Relaxed structures: GaSb/In0.9375Al0.0625As0.75Sb0.25 on GaSb(001)

Each layer is strained to the substrate's lattice, and an alloy is one quasirandom cell.

A superlattice of the two layers (Al2As18Ga24In22Sb30), relaxed in r2SCAN:
96
Lattice="8.6394 0 0 0 8.6394 0 0 0 37.0331" pbc="T T T"
Ga 0.005 0.018 0.706
Ga 8.619 4.29 0.69
Ga 4.315 0.121 0.786
Ga 4.342 4.189 0.759
Sb 2.145 4.27 2.234
Sb 2.141 0.042 2.273
Sb 6.498 0.016 2.269
Sb 6.497 4.289 2.277
Ga 2.16 6.468 3.736
Ga 6.509 2.149 3.82
Ga 2.13 2.167 3.826
Ga 6.481 6.477 3.771
Sb 4.321 2.16 5.313
Sb 0.009 6.475 5.297
Sb 4.312 6.476 5.292
Sb -0.001 2.161 5.369
Ga 4.319 4.323 6.836
Ga 4.317 8.634 6.833
Ga 0.002 4.335 6.86
Ga 0.004 8.622 6.856
Sb 2.166 4.325 8.378
Sb 6.474 4.327 8.373
Sb 2.165 8.635 8.378
Sb 6.475 8.633 8.372
Ga 2.161 2.16 9.905
Ga 6.478 2.163 9.899
Ga 2.163 6.48 9.91
Ga 6.476 6.478 9.905
Sb 4.321 2.163 11.437
Sb 8.638 2.163 11.436
Sb 4.322 6.479 11.432
Sb 8.637 6.479 11.431
Ga 0.003 4.325 12.971
Ga 4.317 4.328 12.967
Ga 4.327 8.635 12.957
Ga 8.632 8.637 12.962
Sb 2.164 4.338 14.508
Sb 6.476 4.331 14.494
Sb 2.164 8.626 14.469
Sb 6.475 8.635 14.502
Ga 2.175 2.141 15.984
Ga 6.463 2.17 16.016
Ga 6.478 6.478 16.049
Ga 2.159 6.505 16.053
Sb 0.013 2.152 17.476
Sb 4.304 2.155 17.535
Sb 4.322 6.502 17.583
Sb 8.635 6.501 17.578
In 0.065 4.277 19.25
In 4.344 0.032 19.346
In 8.614 0.061 19.303
In 4.246 4.308 19.294
As 2.139 0.021 20.799
As 6.5 0.136 20.9
Sb 6.496 4.204 20.942
As 2.135 4.289 20.86
In 2.069 6.502 22.304
In 2.155 2.121 22.397
In 6.572 6.599 22.377
Al 6.487 2.035 22.488
As 4.404 2.06 23.862
As 8.557 2.089 23.871
Sb 4.301 6.521 23.948
As 0.02 6.54 23.95
In 8.618 4.297 25.335
In 4.343 4.178 25.413
In 8.636 0.02 25.551
In 4.325 0.085 25.635
As 2.141 0.027 27.106
As 6.499 0.018 27.133
Sb 2.142 4.299 27.089
Sb 6.501 4.314 27.126
In 2.148 2.064 28.739
In 2.161 6.585 28.72
In 6.49 2.076 28.763
In 6.476 6.578 28.751
As 0.012 2.11 30.252
As 4.306 2.114 30.257
As 0.004 6.543 30.276
As 4.313 6.544 30.279
In 0.056 4.303 31.695
In 4.256 4.319 31.721
In 4.333 0.024 31.874
In 8.626 0.037 31.855
As 2.146 0.013 33.349
As 2.142 4.298 33.287
As 6.493 0.123 33.431
Sb 6.491 4.213 33.388
In 2.073 6.46 34.796
In 2.154 2.165 34.872
In 6.574 6.566 34.872
Al 6.487 2.069 34.964
As 4.398 2.142 36.358
As 8.562 2.142 36.361
As 0.022 6.483 36.453
Sb 4.304 6.483 36.453
